Relaxed crystal structures

KAg2AsO4 (I-42m), relaxed in r2SCAN+rVV10:
{"group": "I-42m", "cell": {"a": 5.918, "c": 6.829}, "sites": [["K", "2a", 0, 0, 0], ["Ag", "4d", 0, 0.5, 0.25], ["As", "2b", 0, 0, 0.5], ["O", "8i", 0.1676, 0.1676, 0.6409]]}

KNa2VO4 (I-42m), relaxed in r2SCAN+rVV10:
{"group": "I-42m", "cell": {"a": 5.725, "c": 7.143}, "sites": [["K", "2a", 0, 0, 0], ["Na", "4d", 0, 0.5, 0.25], ["V", "2b", 0, 0, 0.5], ["O", "8i", 0.1748, 0.1748, 0.3639]]}
